Relaxed structures from a DFT study of a neutral Ge atom on In's site in clean InP(001)-2×4 with mixed dimers

They can include metastable forms and reference structures, such as a clean host or a free molecule. Learned potentials proposed many of the starting structures, and made any amorphous part.

A slab (GeH24In81P82, net moment 1 μB), relaxed in r2SCAN+rVV10 with the first 56 atoms held:
188
Lattice="16.6476 0 0 0 16.6476 0 0 0 27.5" pbc="T T F"
H 0.994 0 6
H 3.168 0 6
H 7.33 0 6
H 9.317 0 6
H 11.492 0 6
H 15.654 0 6
H 3.168 4.162 6
H 5.155 4.162 6
H 7.33 4.162 6
H 11.492 4.162 6
H 13.479 4.162 6
H 15.654 4.162 6
H 0.994 8.324 6
H 3.168 8.324 6
H 7.33 8.324 6
H 9.317 8.324 6
H 11.492 8.324 6
H 15.654 8.324 6
H 3.168 12.486 6
H 5.155 12.486 6
H 7.33 12.486 6
H 11.492 12.486 6
H 13.479 12.486 6
H 15.654 12.486 6
P 2.081 0 6.929
P 6.243 0 6.929
P 10.405 0 6.929
P 14.567 0 6.929
P 2.081 4.162 6.929
P 6.243 4.162 6.929
P 10.405 4.162 6.929
P 14.567 4.162 6.929
P 2.081 8.324 6.929
P 6.243 8.324 6.929
P 10.405 8.324 6.929
P 14.567 8.324 6.929
P 2.081 12.486 6.929
P 6.243 12.486 6.929
P 10.405 12.486 6.929
P 14.567 12.486 6.929
In 2.081 2.081 8.4
In 6.243 2.081 8.4
In 10.405 2.081 8.4
In 14.567 2.081 8.4
In 2.081 6.243 8.4
In 6.243 6.243 8.4
In 10.405 6.243 8.4
In 14.567 6.243 8.4
In 2.081 10.405 8.4
In 6.243 10.405 8.4
In 10.405 10.405 8.4
In 14.567 10.405 8.4
In 2.081 14.567 8.4
In 6.243 14.567 8.4
In 10.405 14.567 8.4
In 14.567 14.567 8.4
P 0.02 2.104 9.867
P 4.177 2.051 9.882
P 8.344 2.112 9.868
P 12.512 2.053 9.883
P 0.02 6.215 9.866
P 8.344 6.211 9.864
P 4.177 6.275 9.876
P 12.512 6.276 9.877
P 0.02 10.428 9.868
P 4.175 10.37 9.875
P 8.344 10.439 9.865
P 12.514 10.37 9.876
P 0.021 14.54 9.866
P 8.344 14.538 9.868
P 4.18 14.599 9.882
P 12.51 14.599 9.882
In 8.366 0.001 11.312
In 4.19 4.167 11.328
In 12.549 4.169 11.329
In 0.047 8.319 11.316
In 8.367 8.324 11.296
In 4.191 12.48 11.322
In 12.55 12.48 11.321
In 0.047 16.645 11.317
In 4.229 0.002 11.398
In 12.606 0.004 11.395
In 0.096 4.16 11.357
In 8.417 4.163 11.366
In 4.219 8.322 11.388
In 12.616 8.323 11.386
In 0.097 12.485 11.355
In 8.417 12.489 11.367
P 6.32 0.012 12.83
P 10.464 0.011 12.782
P 2.135 4.16 12.847
P 6.301 4.173 12.783
P 10.485 4.177 12.828
P 14.652 4.166 12.803
P 2.106 8.312 12.832
P 6.318 8.33 12.809
P 10.468 8.328 12.763
P 2.139 12.487 12.845
P 6.298 12.468 12.782
P 10.489 12.472 12.823
P 14.651 12.491 12.799
P 2.106 16.641 12.833
P 14.68 8.311 12.875
P 14.679 16.639 12.872
In 6.284 14.549 14.249
In 10.49 14.578 14.25
In 2.099 2.078 14.318
In 6.307 2.108 14.282
In 10.454 2.082 14.274
In 14.696 2.105 14.305
In 2.079 6.232 14.331
In 6.286 6.249 14.258
In 14.705 6.209 14.335
In 10.49 6.277 14.262
In 2.103 10.402 14.306
In 6.303 10.402 14.276
In 10.469 10.378 14.267
In 14.697 10.429 14.296
In 14.693 14.537 14.328
In 2.082 14.561 14.327
P 4.209 2.12 15.722
P 12.572 2.097 15.695
P 8.386 2.158 15.745
P 4.208 6.193 15.711
P 12.572 6.2 15.72
P 8.388 6.36 15.738
P 4.214 10.41 15.716
P 12.573 10.438 15.691
P 8.388 14.532 15.664
P 4.201 14.55 15.72
P 12.574 14.554 15.724
P 8.392 10.325 15.784
P 0.066 2.089 15.876
P 0.069 6.215 15.923
P 0.071 10.414 15.862
P 0.062 14.539 15.915
In 4.188 0.019 17.129
In 12.603 0.019 17.138
In 4.241 8.283 17.12
Ge 8.379 8.32 17.068
In 12.542 8.331 17.082
In 8.38 16.635 17.117
In 12.531 4.126 17.219
In 4.24 12.477 17.2
In 8.39 12.519 17.225
In 12.526 12.483 17.206
In 4.215 4.17 17.264
In 8.374 4.254 17.254
In 0.06 0.01 17.383
In 0.105 8.345 17.381
In 0.068 12.447 17.43
In 0.099 4.124 17.457
P 6.468 8.261 18.416
P 10.319 8.269 18.388
P 6.291 16.581 18.54
P 10.485 16.585 18.532
P 6.327 4.214 18.725
P 10.44 4.21 18.711
P 6.334 12.545 18.686
P 10.438 12.548 18.701
P 2.203 0.044 18.835
P 2.27 8.306 18.799
P 14.542 8.372 18.781
P 14.573 0.057 18.852
P 2.232 4.143 18.905
P 14.552 4.1 18.877
P 2.227 12.416 18.885
P 14.543 12.413 18.881
In 13.494 6.262 19.783
In 3.242 14.577 19.825
In 13.529 14.578 19.823
In 3.47 10.319 19.873
In 13.264 10.346 19.917
In 6.416 2.01 20.043
In 10.274 2.011 20.025
In 3.42 2.082 19.977
In 13.301 2.066 20.017
In 6.45 10.34 19.988
In 10.25 10.332 19.973
In 5.933 6.311 20.244
In 2.999 6.262 20.319
In 10.649 6.316 20.264
In 6.051 14.604 20.286
In 10.716 14.619 20.299
In 8.277 7.474 21.27
In 8.373 15.783 21.341
P 8.362 1.666 21.687
P 8.366 10.01 21.658

A slab (GeH24In81P82, net moment 1 μB), relaxed in r2SCAN+rVV10 with the first 56 atoms held:
188
Lattice="16.6476 0 0 0 16.6476 0 0 0 27.5" pbc="T T F"
H 0.994 0 6
H 3.168 0 6
H 7.33 0 6
H 9.317 0 6
H 11.492 0 6
H 15.654 0 6
H 3.168 4.162 6
H 5.155 4.162 6
H 7.33 4.162 6
H 11.492 4.162 6
H 13.479 4.162 6
H 15.654 4.162 6
H 0.994 8.324 6
H 3.168 8.324 6
H 7.33 8.324 6
H 9.317 8.324 6
H 11.492 8.324 6
H 15.654 8.324 6
H 3.168 12.486 6
H 5.155 12.486 6
H 7.33 12.486 6
H 11.492 12.486 6
H 13.479 12.486 6
H 15.654 12.486 6
P 2.081 0 6.929
P 6.243 0 6.929
P 10.405 0 6.929
P 14.567 0 6.929
P 2.081 4.162 6.929
P 6.243 4.162 6.929
P 10.405 4.162 6.929
P 14.567 4.162 6.929
P 2.081 8.324 6.929
P 6.243 8.324 6.929
P 10.405 8.324 6.929
P 14.567 8.324 6.929
P 2.081 12.486 6.929
P 6.243 12.486 6.929
P 10.405 12.486 6.929
P 14.567 12.486 6.929
In 2.081 2.081 8.4
In 6.243 2.081 8.4
In 10.405 2.081 8.4
In 14.567 2.081 8.4
In 2.081 6.243 8.4
In 6.243 6.243 8.4
In 10.405 6.243 8.4
In 14.567 6.243 8.4
In 2.081 10.405 8.4
In 6.243 10.405 8.4
In 10.405 10.405 8.4
In 14.567 10.405 8.4
In 2.081 14.567 8.4
In 6.243 14.567 8.4
In 10.405 14.567 8.4
In 14.567 14.567 8.4
P 4.175 2.044 9.876
P 12.513 2.044 9.877
P 0.021 2.105 9.867
P 8.344 2.107 9.866
P 0.02 6.218 9.865
P 8.344 6.217 9.864
P 4.177 6.284 9.877
P 12.511 6.283 9.878
P 0.021 10.432 9.865
P 4.178 10.361 9.882
P 8.344 10.434 9.869
P 12.511 10.363 9.882
P 0.02 14.537 9.864
P 8.344 14.538 9.869
P 4.179 14.606 9.882
P 12.509 14.606 9.883
In 8.371 -0.001 11.311
In 4.173 4.164 11.303
In 12.565 4.164 11.305
In 0.044 8.326 11.313
In 8.371 8.324 11.311
In 4.181 12.482 11.312
In 12.559 12.483 11.315
In 0.043 16.643 11.312
In 4.239 0.006 11.404
In 12.595 0.006 11.405
In 0.093 4.163 11.353
In 8.42 4.164 11.353
In 4.241 8.319 11.412
In 12.596 8.32 11.412
In 0.092 12.485 11.358
In 8.42 12.486 11.368
P 6.284 4.163 12.745
P 6.334 0.017 12.845
P 10.452 0.021 12.805
P 2.134 4.172 12.841
P 10.502 4.159 12.792
P 14.652 4.168 12.8
P 2.107 8.321 12.829
P 10.448 8.316 12.807
P 2.133 12.49 12.843
P 6.285 12.479 12.76
P 10.502 12.477 12.808
P 14.652 12.486 12.805
P 2.108 16.633 12.824
P 6.339 8.314 12.851
P 14.68 8.326 12.872
P 14.676 16.638 12.871
In 2.08 2.079 14.286
In 6.31 2.132 14.266
In 10.479 2.107 14.28
In 14.679 2.105 14.298
In 2.072 6.245 14.327
In 6.29 6.195 14.265
In 10.493 6.222 14.263
In 14.705 6.221 14.321
In 2.08 10.408 14.308
In 6.325 10.43 14.275
In 10.47 10.402 14.283
In 14.682 10.432 14.322
In 6.289 14.54 14.25
In 14.697 14.535 14.328
In 2.086 14.56 14.33
In 10.496 14.567 14.25
P 4.202 2.09 15.683
P 12.573 2.112 15.712
P 8.392 6.1 15.747
P 4.202 6.244 15.712
P 12.58 6.243 15.702
P 4.206 10.441 15.694
P 8.393 10.418 15.748
P 12.569 10.408 15.723
P 4.206 14.53 15.726
P 12.579 14.529 15.722
P 8.391 14.561 15.664
P 8.387 2.236 15.787
P 0.063 2.088 15.855
P 0.064 6.239 15.917
P 0.066 10.413 15.884
P 0.07 14.557 15.918
In 4.193 0.002 17.115
In 8.392 0 17.119
In 12.602 0.001 17.11
In 4.182 8.361 17.126
In 4.285 4.154 17.152
Ge 8.407 4.195 17.162
In 12.507 4.199 17.194
In 8.401 8.274 17.158
In 12.621 8.31 17.173
In 4.242 12.464 17.234
In 8.399 12.535 17.225
In 12.533 12.459 17.223
In 0.066 0.03 17.386
In 0.039 4.133 17.41
In 0.033 8.347 17.425
In 0.075 12.466 17.432
P 6.496 4.218 18.539
P 6.285 8.267 18.532
P 6.297 16.571 18.52
P 10.491 16.57 18.509
P 10.291 4.227 18.563
P 10.499 8.256 18.553
P 6.345 12.534 18.721
P 10.443 12.534 18.721
P 2.225 0.068 18.84
P 14.567 0.051 18.843
P 2.252 4.108 18.818
P 14.514 4.147 18.829
P 2.219 8.375 18.842
P 14.554 8.312 18.87
P 2.224 12.422 18.898
P 14.565 12.424 18.88
In 3.307 6.243 19.771
In 3.253 14.58 19.826
In 13.538 14.569 19.828
In 6.519 2.033 19.95
In 3.515 2.097 19.911
In 13.315 2.112 19.872
In 10.336 2.03 19.957
In 6.52 10.331 20.032
In 13.356 10.343 19.98
In 3.484 10.37 20.029
In 10.359 10.338 20.053
In 10.851 6.243 20.248
In 13.782 6.214 20.308
In 6.146 6.266 20.261
In 6.067 14.615 20.304
In 10.728 14.614 20.288
In 8.52 7.423 21.288
In 8.405 15.82 21.322
P 8.416 1.713 21.63
P 8.421 9.96 21.692

A slab (GeH24In81P82, net moment 1 μB), relaxed in r2SCAN+rVV10 with the first 56 atoms held:
188
Lattice="16.6476 0 0 0 16.6476 0 0 0 27.5" pbc="T T F"
H 0.994 0 6
H 3.168 0 6
H 7.33 0 6
H 9.317 0 6
H 11.492 0 6
H 15.654 0 6
H 3.168 4.162 6
H 5.155 4.162 6
H 7.33 4.162 6
H 11.492 4.162 6
H 13.479 4.162 6
H 15.654 4.162 6
H 0.994 8.324 6
H 3.168 8.324 6
H 7.33 8.324 6
H 9.317 8.324 6
H 11.492 8.324 6
H 15.654 8.324 6
H 3.168 12.486 6
H 5.155 12.486 6
H 7.33 12.486 6
H 11.492 12.486 6
H 13.479 12.486 6
H 15.654 12.486 6
P 2.081 0 6.929
P 6.243 0 6.929
P 10.405 0 6.929
P 14.567 0 6.929
P 2.081 4.162 6.929
P 6.243 4.162 6.929
P 10.405 4.162 6.929
P 14.567 4.162 6.929
P 2.081 8.324 6.929
P 6.243 8.324 6.929
P 10.405 8.324 6.929
P 14.567 8.324 6.929
P 2.081 12.486 6.929
P 6.243 12.486 6.929
P 10.405 12.486 6.929
P 14.567 12.486 6.929
In 2.081 2.081 8.4
In 6.243 2.081 8.4
In 10.405 2.081 8.4
In 14.567 2.081 8.4
In 2.081 6.243 8.4
In 6.243 6.243 8.4
In 10.405 6.243 8.4
In 14.567 6.243 8.4
In 2.081 10.405 8.4
In 6.243 10.405 8.4
In 10.405 10.405 8.4
In 14.567 10.405 8.4
In 2.081 14.567 8.4
In 6.243 14.567 8.4
In 10.405 14.567 8.4
In 14.567 14.567 8.4
P 4.175 2.041 9.875
P 12.513 2.042 9.877
P 0.02 2.103 9.868
P 8.344 2.108 9.866
P 0.02 6.216 9.864
P 8.344 6.217 9.864
P 4.177 6.281 9.877
P 12.511 6.281 9.878
P 0.02 10.43 9.868
P 4.177 10.365 9.88
P 8.345 10.434 9.87
P 12.511 10.365 9.882
P 0.02 14.537 9.862
P 8.344 14.54 9.867
P 4.179 14.609 9.882
P 12.51 14.608 9.883
In 8.372 -0.001 11.312
In 4.173 4.159 11.302
In 12.565 4.16 11.306
In 0.041 8.321 11.314
In 8.371 8.323 11.312
In 4.182 12.486 11.31
In 12.558 12.486 11.314
In 0.043 16.639 11.314
In 4.241 0.007 11.41
In 12.596 0.006 11.41
In 0.091 4.162 11.354
In 8.421 4.164 11.355
In 4.239 8.32 11.405
In 12.594 8.32 11.408
In 0.092 12.487 11.357
In 8.421 12.49 11.367
P 6.284 4.16 12.744
P 6.338 0.021 12.848
P 10.451 0.02 12.807
P 2.133 4.163 12.84
P 10.503 4.161 12.794
P 14.651 4.164 12.801
P 2.107 8.318 12.825
P 6.334 8.319 12.846
P 10.451 8.313 12.809
P 2.134 12.49 12.841
P 6.285 12.488 12.759
P 10.503 12.489 12.808
P 14.652 12.495 12.804
P 2.107 16.631 12.827
P 14.675 8.317 12.874
P 14.679 16.629 12.872
In 2.073 2.074 14.295
In 6.318 2.134 14.276
In 10.472 2.107 14.28
In 14.698 2.097 14.297
In 2.078 6.238 14.316
In 6.284 6.199 14.253
In 10.501 6.221 14.271
In 14.68 6.213 14.326
In 2.085 10.407 14.3
In 6.32 10.437 14.266
In 10.465 10.409 14.267
In 14.694 10.434 14.302
In 6.296 14.546 14.257
In 14.684 14.534 14.347
In 2.083 14.558 14.333
In 10.5 14.572 14.266
P 4.203 2.083 15.679
P 12.579 2.077 15.687
P 8.383 6.103 15.729
P 4.201 6.233 15.713
P 12.573 6.208 15.74
P 4.207 10.442 15.694
P 8.392 10.434 15.735
P 12.576 10.441 15.697
P 4.208 14.534 15.724
P 8.394 14.576 15.675
P 12.573 14.557 15.749
P 8.393 2.236 15.804
P 0.065 2.075 15.872
P 0.062 6.226 15.898
P 0.069 10.409 15.877
P 0.068 14.549 15.919
In 4.188 0.002 17.122
In 8.39 8.282 17.114
In 12.608 8.349 17.11
In 4.187 8.356 17.113
In 8.415 0.008 17.16
In 12.614 0.03 17.177
In 4.283 4.137 17.155
In 12.5 4.098 17.204
Ge 8.413 4.201 17.164
In 4.245 12.471 17.23
In 8.401 12.545 17.224
In 12.531 12.476 17.228
In 0.033 0.006 17.416
In 0.035 4.137 17.408
In 0.062 8.327 17.385
In 0.075 12.46 17.432
P 6.495 4.19 18.54
P 6.293 8.271 18.516
P 10.492 8.275 18.506
P 6.294 16.572 18.524
P 10.289 4.159 18.57
P 10.499 16.597 18.557
P 6.346 12.536 18.719
P 10.442 12.54 18.731
P 2.219 0.058 18.836
P 14.518 4.049 18.842
P 2.246 4.087 18.817
P 2.22 8.369 18.837
P 14.567 8.378 18.844
P 14.562 0.11 18.873
P 2.227 12.43 18.896
P 14.565 12.42 18.882
In 3.288 6.221 19.735
In 13.531 6.208 19.712
In 3.269 14.589 19.836
In 13.581 14.604 19.805
In 3.512 2.072 19.949
In 6.546 2.013 19.977
In 6.487 10.334 20.028
In 10.302 10.334 20.025
In 3.475 10.38 20.005
In 13.311 10.386 20.008
In 10.448 2.027 20.097
In 6.109 6.248 20.203
In 10.714 6.239 20.17
In 6.092 14.619 20.312
In 10.773 14.624 20.305
In 13.5 2.09 20.444
In 8.426 7.417 21.289
In 8.44 15.823 21.337
P 8.406 1.705 21.668
P 8.395 9.945 21.689

A slab (GeH24In81P82, net moment 1 μB), relaxed in r2SCAN+rVV10 with the first 56 atoms held:
188
Lattice="16.6476 0 0 0 16.6476 0 0 0 27.5" pbc="T T F"
H 0.994 0 6
H 3.168 0 6
H 7.33 0 6
H 9.317 0 6
H 11.492 0 6
H 15.654 0 6
H 3.168 4.162 6
H 5.155 4.162 6
H 7.33 4.162 6
H 11.492 4.162 6
H 13.479 4.162 6
H 15.654 4.162 6
H 0.994 8.324 6
H 3.168 8.324 6
H 7.33 8.324 6
H 9.317 8.324 6
H 11.492 8.324 6
H 15.654 8.324 6
H 3.168 12.486 6
H 5.155 12.486 6
H 7.33 12.486 6
H 11.492 12.486 6
H 13.479 12.486 6
H 15.654 12.486 6
P 2.081 0 6.929
P 6.243 0 6.929
P 10.405 0 6.929
P 14.567 0 6.929
P 2.081 4.162 6.929
P 6.243 4.162 6.929
P 10.405 4.162 6.929
P 14.567 4.162 6.929
P 2.081 8.324 6.929
P 6.243 8.324 6.929
P 10.405 8.324 6.929
P 14.567 8.324 6.929
P 2.081 12.486 6.929
P 6.243 12.486 6.929
P 10.405 12.486 6.929
P 14.567 12.486 6.929
In 2.081 2.081 8.4
In 6.243 2.081 8.4
In 10.405 2.081 8.4
In 14.567 2.081 8.4
In 2.081 6.243 8.4
In 6.243 6.243 8.4
In 10.405 6.243 8.4
In 14.567 6.243 8.4
In 2.081 10.405 8.4
In 6.243 10.405 8.4
In 10.405 10.405 8.4
In 14.567 10.405 8.4
In 2.081 14.567 8.4
In 6.243 14.567 8.4
In 10.405 14.567 8.4
In 14.567 14.567 8.4
P 4.174 2.046 9.877
P 12.514 2.044 9.873
P 0.024 2.112 9.876
P 8.341 2.114 9.873
P 0.021 6.212 9.866
P 8.344 6.21 9.866
P 4.176 6.276 9.874
P 12.512 6.277 9.875
P 0.021 10.431 9.869
P 4.174 10.37 9.873
P 8.344 10.439 9.867
P 12.514 10.368 9.874
P 0.024 14.534 9.874
P 8.341 14.536 9.872
P 4.176 14.604 9.879
P 12.512 14.604 9.875
In 8.362 0.001 11.315
In 4.18 4.162 11.315
In 12.557 4.158 11.308
In 0.035 8.32 11.308
In 8.38 8.323 11.298
In 4.181 12.485 11.31
In 12.555 12.486 11.305
In 0.047 16.646 11.319
In 4.228 0.003 11.399
In 12.604 0.002 11.394
In 0.107 4.168 11.374
In 8.41 4.167 11.379
In 4.23 8.324 11.385
In 12.606 8.323 11.391
In 0.103 12.479 11.372
In 8.412 12.486 11.376
P 6.313 0.012 12.838
P 10.464 0.006 12.779
P 6.271 4.168 12.78
P 10.503 4.156 12.804
P 14.65 4.163 12.798
P 2.105 8.314 12.814
P 6.326 8.331 12.807
P 10.468 8.327 12.78
P 6.271 12.475 12.776
P 10.504 12.484 12.805
P 14.646 12.491 12.797
P 2.109 16.646 12.837
P 2.153 4.183 12.872
P 14.674 8.31 12.873
P 2.152 12.471 12.867
P 14.675 16.641 12.871
In 6.301 6.246 14.25
In 10.502 6.244 14.248
In 2.101 2.085 14.323
In 6.303 2.111 14.289
In 10.459 2.076 14.269
In 14.688 2.105 14.305
In 14.686 6.205 14.329
In 2.084 6.269 14.346
In 2.094 10.372 14.316
In 6.328 10.409 14.266
In 10.47 10.402 14.261
In 14.676 10.429 14.294
In 6.279 14.547 14.256
In 14.677 14.538 14.326
In 2.084 14.562 14.327
In 10.491 14.575 14.25
P 8.389 2.123 15.74
P 12.569 2.098 15.701
P 4.206 2.162 15.737
P 8.397 6.207 15.662
P 12.574 6.21 15.735
P 12.568 10.42 15.709
P 8.396 10.455 15.731
P 4.195 14.521 15.734
P 12.567 14.544 15.735
P 8.387 14.555 15.664
P 4.22 6.349 15.774
P 4.225 10.287 15.754
P 0.063 2.092 15.872
P 0.06 6.203 15.907
P 0.057 10.424 15.853
P 0.056 14.552 15.898
In 4.184 0.027 17.127
In 12.596 0.017 17.139
Ge 4.227 8.316 17.087
In 8.352 8.299 17.079
In 12.596 8.328 17.138
In 8.381 16.631 17.124
In 12.53 4.132 17.226
In 8.386 4.207 17.236
In 4.225 12.429 17.216
In 8.39 12.548 17.216
In 12.525 12.465 17.22
In 4.214 4.231 17.287
In 0.107 8.337 17.337
In 0.051 0.014 17.378
In 0.047 12.469 17.411
In 0.091 4.121 17.455
P 6.154 8.244 18.417
P 10.451 8.238 18.522
P 6.283 16.576 18.54
P 10.484 16.58 18.543
P 2.409 8.303 18.585
P 6.335 4.222 18.717
P 10.443 4.216 18.724
P 6.323 12.535 18.687
P 10.433 12.545 18.718
P 2.195 0.053 18.827
P 14.57 0.063 18.849
P 14.613 8.379 18.828
P 14.557 4.093 18.877
P 2.22 4.162 18.907
P 2.194 12.417 18.872
P 14.552 12.417 18.876
In 13.554 6.26 19.816
In 3.227 14.579 19.812
In 13.542 14.578 19.815
In 3.434 10.348 19.919
In 6.41 2.015 20.03
In 10.264 2.014 20.02
In 3.415 2.093 19.976
In 13.3 2.066 20.032
In 6.38 10.324 19.977
In 10.236 10.328 19.975
In 13.305 10.361 20.011
In 5.867 6.302 20.245
In 2.959 6.305 20.288
In 10.728 6.287 20.331
In 6.036 14.599 20.289
In 10.732 14.617 20.312
In 8.29 7.402 21.215
In 8.373 15.777 21.332
P 8.304 9.937 21.595
P 8.35 1.661 21.678

A slab (GeH24In81P82, net moment 1 μB), relaxed in r2SCAN+rVV10 with the first 56 atoms held:
188
Lattice="16.6476 0 0 0 16.6476 0 0 0 27.5" pbc="T T F"
H 0.994 0 6
H 3.168 0 6
H 7.33 0 6
H 9.317 0 6
H 11.492 0 6
H 15.654 0 6
H 3.168 4.162 6
H 5.155 4.162 6
H 7.33 4.162 6
H 11.492 4.162 6
H 13.479 4.162 6
H 15.654 4.162 6
H 0.994 8.324 6
H 3.168 8.324 6
H 7.33 8.324 6
H 9.317 8.324 6
H 11.492 8.324 6
H 15.654 8.324 6
H 3.168 12.486 6
H 5.155 12.486 6
H 7.33 12.486 6
H 11.492 12.486 6
H 13.479 12.486 6
H 15.654 12.486 6
P 2.081 0 6.929
P 6.243 0 6.929
P 10.405 0 6.929
P 14.567 0 6.929
P 2.081 4.162 6.929
P 6.243 4.162 6.929
P 10.405 4.162 6.929
P 14.567 4.162 6.929
P 2.081 8.324 6.929
P 6.243 8.324 6.929
P 10.405 8.324 6.929
P 14.567 8.324 6.929
P 2.081 12.486 6.929
P 6.243 12.486 6.929
P 10.405 12.486 6.929
P 14.567 12.486 6.929
In 2.081 2.081 8.4
In 6.243 2.081 8.4
In 10.405 2.081 8.4
In 14.567 2.081 8.4
In 2.081 6.243 8.4
In 6.243 6.243 8.4
In 10.405 6.243 8.4
In 14.567 6.243 8.4
In 2.081 10.405 8.4
In 6.243 10.405 8.4
In 10.405 10.405 8.4
In 14.567 10.405 8.4
In 2.081 14.567 8.4
In 6.243 14.567 8.4
In 10.405 14.567 8.4
In 14.567 14.567 8.4
P 4.174 2.041 9.873
P 12.514 2.046 9.874
P 0.021 2.102 9.87
P 8.344 2.107 9.868
P 0.022 6.22 9.868
P 8.344 6.218 9.866
P 4.176 6.284 9.874
P 12.513 6.282 9.875
P 0.024 10.423 9.875
P 4.174 10.367 9.877
P 8.341 10.432 9.873
P 12.514 10.372 9.872
P 0.024 14.544 9.874
P 8.341 14.539 9.872
P 4.176 14.601 9.879
P 12.512 14.6 9.874
In 0.055 0.002 11.332
In 8.362 0.001 11.32
In 4.182 4.162 11.298
In 12.56 4.164 11.306
In 0.057 8.316 11.335
In 8.36 8.321 11.322
In 4.179 12.483 11.316
In 12.555 12.484 11.312
In 4.23 0 11.396
In 12.605 -0.002 11.387
In 0.089 4.163 11.351
In 8.431 4.165 11.356
In 4.228 8.325 11.4
In 12.607 8.33 11.391
In 0.096 12.484 11.36
In 8.41 12.487 11.372
P 6.289 4.158 12.739
P 6.307 0.012 12.844
P 10.468 0.001 12.778
P 2.138 4.167 12.832
P 10.508 4.164 12.802
P 14.649 4.173 12.799
P 6.305 8.321 12.847
P 10.468 8.339 12.778
P 6.275 12.476 12.772
P 10.5 12.483 12.803
P 14.647 12.489 12.799
P 2.125 0.008 12.856
P 2.124 8.3 12.861
P 14.676 8.324 12.873
P 2.136 12.481 12.852
P 14.673 16.634 12.871
In 6.303 6.196 14.25
In 10.507 6.257 14.241
In 2.101 2.112 14.321
In 6.332 2.128 14.264
In 10.477 2.078 14.254
In 14.68 2.106 14.289
In 14.691 6.222 14.327
In 2.1 10.402 14.33
In 6.301 10.426 14.291
In 10.458 10.408 14.271
In 14.685 10.435 14.311
In 6.278 14.542 14.259
In 14.674 14.531 14.33
In 2.082 14.558 14.331
In 10.489 14.568 14.251
In 2.085 6.208 14.35
P 8.403 2.116 15.72
P 12.574 2.104 15.703
P 8.402 6.247 15.652
P 12.578 6.232 15.729
P 4.206 10.365 15.741
P 12.565 10.435 15.707
P 8.388 10.453 15.742
P 8.386 14.537 15.666
P 12.562 14.535 15.739
P 4.193 14.557 15.739
P 4.234 2.231 15.762
P 4.225 6.092 15.778
P 0.059 2.082 15.851
P 0.061 6.251 15.909
P 0.06 10.417 15.877
P 0.053 14.545 15.903
In 4.175 0.048 17.13
In 12.595 0.012 17.129
In 8.383 8.314 17.129
In 12.603 8.35 17.139
In 8.385 16.622 17.102
Ge 4.249 4.165 17.163
In 8.361 4.222 17.167
In 12.525 4.155 17.21
In 4.164 8.247 17.203
In 4.229 12.45 17.224
In 8.384 12.537 17.238
In 12.512 12.463 17.241
In 0.04 0.009 17.369
In 0.112 4.14 17.375
In 0.082 8.358 17.419
In 0.049 12.464 17.432
P 6.195 4.236 18.548
P 6.294 8.247 18.549
P 10.492 8.25 18.538
P 6.284 16.576 18.515
P 10.479 16.581 18.528
P 2.416 4.161 18.638
P 10.404 4.238 18.684
P 6.323 12.533 18.718
P 2.182 0.058 18.825
P 14.565 0.06 18.845
P 14.57 8.389 18.849
P 10.423 12.533 18.752
P 14.594 4.106 18.851
P 2.207 8.302 18.863
P 2.201 12.419 18.885
P 14.543 12.417 18.892
In 13.542 6.249 19.816
In 3.223 14.576 19.813
In 13.53 14.578 19.826
In 3.449 2.077 19.92
In 6.402 2.041 19.951
In 10.28 2.038 19.972
In 13.312 2.087 19.983
In 3.413 10.333 19.976
In 6.406 10.329 20.043
In 10.235 10.311 20.033
In 13.285 10.371 20.045
In 2.937 6.2 20.303
In 5.838 6.269 20.261
In 10.714 6.287 20.321
In 6.032 14.613 20.287
In 10.715 14.632 20.314
In 8.266 7.355 21.248
In 8.356 15.836 21.309
P 8.334 1.738 21.608
P 8.328 9.9 21.679
